Relaxed surfaces of VScO3 (Ibca)

Miller indices refer to the conventional cell with roughly a = 9.6 Å, b = 9.6 Å, c = 9.6 Å. A slab's termination, or an adsorbate's site, needn't be the most stable one. Unless it was free, the lattice is the bulk crystal's, which may come from another functional.

A (111) slab with O added as an adsorbate (73 O, 24 Sc and 24 V atoms, net moment 46 μB), relaxed in r2SCAN with the first 40 atoms held:
121
Lattice="13.5106 0 0 6.7302 11.83 0 0 0 22.4714" pbc="T T F"
O 18.722 11.192 6.248
O 13.478 2.124 6.304
O 8.314 11.064 6.347
O 6.632 8.235 6.502
O 6.497 2.305 6.643
O 10.349 2.399 6.639
O 8.54 5.02 6.649
O 3.554 2.022 6.654
O 5.174 5.257 6.687
O 11.581 4.855 6.775
O 17.198 7.964 6.766
O 11.844 11.333 6.763
Sc 8.478 3 7.024
Sc 6.975 6.314 7.025
V 13.548 0.182 7.084
Sc 10.521 0.422 7.137
V 4.839 3.352 7.134
Sc 1.68 2.783 7.162
V 8.144 9.291 7.15
Sc 3.208 0.058 7.336
V 6.631 0.542 7.259
V 12.112 3.038 7.319
V 10.149 5.999 7.265
V 3.541 6.16 7.314
Sc 18.611 9.398 7.263
Sc 13.185 5.956 7.501
O 11.661 7.385 7.496
Sc 11.893 9.404 7.501
O 15.04 6.851 7.567
V 15.599 8.82 7.551
O 13.916 9.741 7.599
O 8.501 0.894 7.791
O 3.051 4.272 7.827
O 8.706 7.418 7.768
O 16.789 10.35 7.919
O 13.839 4.072 8.014
O 9.88 9.828 8.02
O 12.08 1.094 8.212
O 6.779 10.252 8.227
O 1.539 1.114 8.273
O 5.27 3.192 8.994
O 8.27 3.266 8.962
O 6.659 6.067 9.061
O 6.484 0.286 9.201
O 11.76 3.472 9.32
O 10.29 5.894 9.275
O 3.672 6.384 9.325
O 3.711 0.198 9.409
O 13.189 6.164 9.512
O 15.435 8.826 9.537
O 18.377 8.821 9.49
O 12.04 9.236 9.508
Sc 13.864 10.201 9.738
V 8.239 1.279 9.761
Sc 3.629 4.335 9.817
Sc 15.19 6.791 9.792
V 11.577 7.313 9.819
V 10.177 10.138 9.946
V 6.77 4.139 9.988
V 13.532 4.186 9.993
Sc 8.502 6.839 9.955
V 16.917 10.083 9.983
Sc 9.901 4 10.098
V 1.988 1.049 10.158
Sc 5.093 1.44 10.223
Sc 11.903 1.573 10.166
V 5.348 7.061 10.247
Sc 6.459 10.01 10.236
O 9.9 8.312 10.366
O 18.366 11.367 10.416
O 13.9 2.208 10.477
O 8.319 10.968 10.451
O 15.45 11.349 10.505
O 9.911 1.957 10.618
O 15.331 4.884 10.645
O 3.28 2.462 10.723
O 7.082 8.119 10.77
O 6.922 2.24 10.945
O 8.205 4.893 10.937
O 5.247 4.996 10.978
O 13.526 9.91 11.739
O 11.896 7.127 11.779
O 15 7.245 11.759
O 10.43 10.382 11.921
O 10.501 4.138 12.033
O 13.251 4.28 12.005
O 8.994 6.802 12.123
O 17.059 9.832 12.055
O 4.847 0.929 12.234
O 5.163 7.378 12.234
O 12.02 1.568 12.396
O 6.402 10.656 12.357
V 18.2 11.412 12.398
O 1.933 1.007 12.492
Sc 13.901 2.396 12.473
Sc 10.288 8.376 12.485
Sc 8.397 10.838 12.491
V 10.03 2.2 12.617
V 3.45 2.362 12.704
V 14.983 5.335 12.668
V 7.259 7.615 12.652
Sc 15.214 10.777 12.692
Sc 16.606 7.929 12.821
V 12.174 10.878 12.801
Sc 11.88 5.467 12.913
V 13.537 8.156 12.888
Sc 6.627 2.05 12.951
V 8.874 5.049 12.967
Sc 5.119 5.349 12.953
O 9.868 0.403 13.186
O 8.42 3.085 13.239
O 2.031 3.522 13.15
O 5.019 3.304 13.324
O 16.711 5.961 13.334
O 8.462 8.971 13.294
O 6.944 0.104 13.443
O 7.087 5.821 13.397
O 11.984 9.123 13.573
O 13.663 6.197 13.678
O 15.105 8.971 13.7
O 10.101 5.511 14.072

A (111) slab with O2H added as an adsorbate (1 H, 74 O, 24 Sc and 24 V atoms, net moment 47 μB), relaxed in r2SCAN with the first 40 atoms held:
123
Lattice="13.5106 0 0 6.7302 11.83 0 0 0 22.4714" pbc="T T F"
O 18.722 11.192 6.248
O 13.478 2.124 6.304
O 8.314 11.064 6.347
O 6.632 8.235 6.502
O 6.497 2.305 6.643
O 10.349 2.399 6.639
O 8.54 5.02 6.649
O 3.554 2.022 6.654
O 5.174 5.257 6.687
O 11.581 4.855 6.775
O 17.198 7.964 6.766
O 11.844 11.333 6.763
Sc 8.478 3 7.024
Sc 6.975 6.314 7.025
V 13.548 0.182 7.084
Sc 10.521 0.422 7.137
V 4.839 3.352 7.134
Sc 1.68 2.783 7.162
V 8.144 9.291 7.15
Sc 3.208 0.058 7.336
V 6.631 0.542 7.259
V 12.112 3.038 7.319
V 10.149 5.999 7.265
V 3.541 6.16 7.314
Sc 18.611 9.398 7.263
Sc 13.185 5.956 7.501
O 11.661 7.385 7.496
Sc 11.893 9.404 7.501
O 15.04 6.851 7.567
V 15.599 8.82 7.551
O 13.916 9.741 7.599
O 8.501 0.894 7.791
O 3.051 4.272 7.827
O 8.706 7.418 7.768
O 16.789 10.35 7.919
O 13.839 4.072 8.014
O 9.88 9.828 8.02
O 12.08 1.094 8.212
O 6.779 10.252 8.227
O 1.539 1.114 8.273
O 5.304 3.233 8.998
O 8.312 3.318 8.995
O 6.645 6.073 9.036
O 6.49 0.291 9.199
O 10.304 5.889 9.281
O 3.677 6.386 9.325
O 3.707 0.166 9.425
O 11.74 3.476 9.359
O 13.199 6.175 9.494
O 15.433 8.835 9.534
O 18.382 8.811 9.496
O 12.014 9.253 9.507
Sc 13.859 10.206 9.746
V 8.243 1.29 9.77
Sc 3.637 4.34 9.817
Sc 15.188 6.796 9.798
Sc 8.502 6.875 9.77
V 11.6 7.326 9.809
V 6.801 4.176 10
V 13.536 4.184 9.985
V 10.155 10.11 9.961
V 16.913 10.085 9.983
V 1.984 1.043 10.162
Sc 5.088 1.446 10.199
Sc 11.909 1.565 10.163
Sc 9.918 4.022 10.184
V 5.345 7.053 10.235
Sc 6.462 9.984 10.223
O 18.388 11.35 10.427
O 13.889 2.186 10.486
O 9.872 8.233 10.477
O 8.305 10.947 10.456
O 15.459 11.361 10.501
O 15.335 4.88 10.618
O 9.914 1.964 10.653
O 3.278 2.46 10.698
O 7.112 8.05 10.773
O 6.918 2.262 10.916
O 5.268 5.023 10.99
O 8.248 5.08 10.995
O 12.079 7.267 11.693
O 13.536 9.928 11.739
O 15.04 7.26 11.759
O 10.431 10.381 11.934
O 13.226 4.296 11.96
O 17.053 9.818 12.046
O 4.872 0.931 12.191
O 10.51 4.056 12.184
O 5.166 7.42 12.248
O 12.031 1.517 12.412
O 6.402 10.55 12.372
V 18.219 11.361 12.406
O 1.914 0.985 12.483
Sc 13.892 2.412 12.482
Sc 10.399 8.36 12.538
Sc 8.412 10.806 12.475
V 10.076 2.135 12.645
V 14.975 5.324 12.647
V 3.42 2.361 12.704
V 7.1 7.68 12.675
Sc 15.214 10.765 12.705
Sc 11.875 5.553 12.837
Sc 16.6 7.919 12.844
V 12.174 10.9 12.814
Sc 6.58 2.019 12.915
O 9.863 6.413 12.865
V 13.548 8.168 12.875
V 8.831 4.922 13.018
Sc 5.121 5.329 12.97
O 8.386 3.048 13.103
O 9.901 0.353 13.229
O 15.496 3.508 13.192
O 8.464 8.862 13.209
O 5.028 3.311 13.334
O 16.752 5.94 13.322
O 7.145 5.911 13.383
O 6.955 0.11 13.461
O 12.001 9.127 13.616
O 13.614 6.245 13.656
O 15.117 8.977 13.717
O 9.519 4.752 14.794
O 10.992 4.916 14.809
H 11.114 5.413 15.628

A (111) slab (72 O, 24 Sc and 24 V atoms, net moment 48 μB), relaxed in r2SCAN with the first 40 atoms held:
120
Lattice="13.5106 0 0 6.7302 11.83 0 0 0 22.4714" pbc="T T F"
O 18.722 11.192 6.248
O 13.478 2.124 6.304
O 8.314 11.064 6.347
O 6.632 8.235 6.502
O 6.497 2.305 6.643
O 10.349 2.399 6.639
O 8.54 5.02 6.649
O 3.554 2.022 6.654
O 5.174 5.257 6.687
O 11.581 4.855 6.775
O 17.198 7.964 6.766
O 11.844 11.333 6.763
Sc 8.478 3 7.024
Sc 6.975 6.314 7.025
V 13.548 0.182 7.084
Sc 10.521 0.422 7.137
V 4.839 3.352 7.134
Sc 1.68 2.783 7.162
V 8.144 9.291 7.15
Sc 3.208 0.058 7.336
V 6.631 0.542 7.259
V 12.112 3.038 7.319
V 10.149 5.999 7.265
V 3.541 6.16 7.314
Sc 18.611 9.398 7.263
Sc 13.185 5.956 7.501
O 11.661 7.385 7.496
Sc 11.893 9.404 7.501
O 15.04 6.851 7.567
V 15.599 8.82 7.551
O 13.916 9.741 7.599
O 8.501 0.894 7.791
O 3.051 4.272 7.827
O 8.706 7.418 7.768
O 16.789 10.35 7.919
O 13.839 4.072 8.014
O 9.88 9.828 8.02
O 12.08 1.094 8.212
O 6.779 10.252 8.227
O 1.539 1.114 8.273
O 5.315 3.233 8.998
O 8.319 3.322 8.995
O 6.64 6.074 9.025
O 6.492 0.301 9.204
O 11.748 3.47 9.348
O 10.296 5.898 9.274
O 3.664 6.386 9.316
O 3.715 0.154 9.442
O 13.194 6.17 9.498
O 15.429 8.838 9.536
O 18.369 8.819 9.476
O 12.009 9.245 9.514
V 8.25 1.296 9.77
Sc 3.634 4.339 9.817
Sc 15.182 6.799 9.799
Sc 8.486 6.914 9.752
V 11.59 7.322 9.809
Sc 13.855 10.208 9.752
V 6.791 4.178 9.986
V 13.546 4.179 9.986
V 10.156 10.093 9.986
V 16.911 10.093 9.986
V 1.991 1.035 10.163
Sc 5.095 1.442 10.22
Sc 11.911 1.558 10.172
Sc 9.948 4.017 10.155
V 5.332 7.061 10.201
Sc 6.456 9.978 10.22
O 18.393 11.349 10.435
O 13.899 2.187 10.474
O 9.867 8.203 10.531
O 8.303 10.942 10.459
O 15.453 11.368 10.496
O 15.344 4.886 10.624
O 9.918 1.97 10.655
O 3.285 2.459 10.698
O 7.089 8.055 10.768
O 6.941 2.283 10.946
O 5.262 5.035 10.977
O 8.267 5.123 10.974
O 12.042 7.242 11.699
O 13.532 9.935 11.744
O 15.012 7.263 11.76
O 13.253 4.285 11.958
O 10.431 10.36 11.953
O 10.53 4.084 12.145
O 17.034 9.837 12.053
O 4.876 0.938 12.205
O 5.079 7.463 12.18
O 12.052 1.506 12.404
O 6.393 10.444 12.373
V 18.223 11.366 12.42
O 1.92 0.972 12.479
Sc 13.907 2.402 12.471
Sc 8.419 10.782 12.471
Sc 10.372 8.298 12.636
V 10.042 2.193 12.656
V 3.433 2.356 12.708
V 14.98 5.319 12.653
V 6.947 7.816 12.714
Sc 15.211 10.789 12.708
V 8.743 5.002 12.836
Sc 11.901 5.573 12.811
Sc 16.571 7.934 12.834
V 12.168 10.896 12.823
Sc 6.607 2.044 12.947
Sc 5.103 5.357 12.948
V 13.543 8.175 12.888
O 9.895 0.391 13.209
O 2.001 3.503 13.197
O 8.468 8.855 13.208
O 8.408 3.098 13.285
O 5.042 3.337 13.323
O 16.744 5.958 13.333
O 7.084 6.054 13.329
O 10.027 6.334 13.318
O 6.95 0.122 13.469
O 11.997 9.122 13.625
O 13.614 6.233 13.668
O 15.1 8.995 13.723
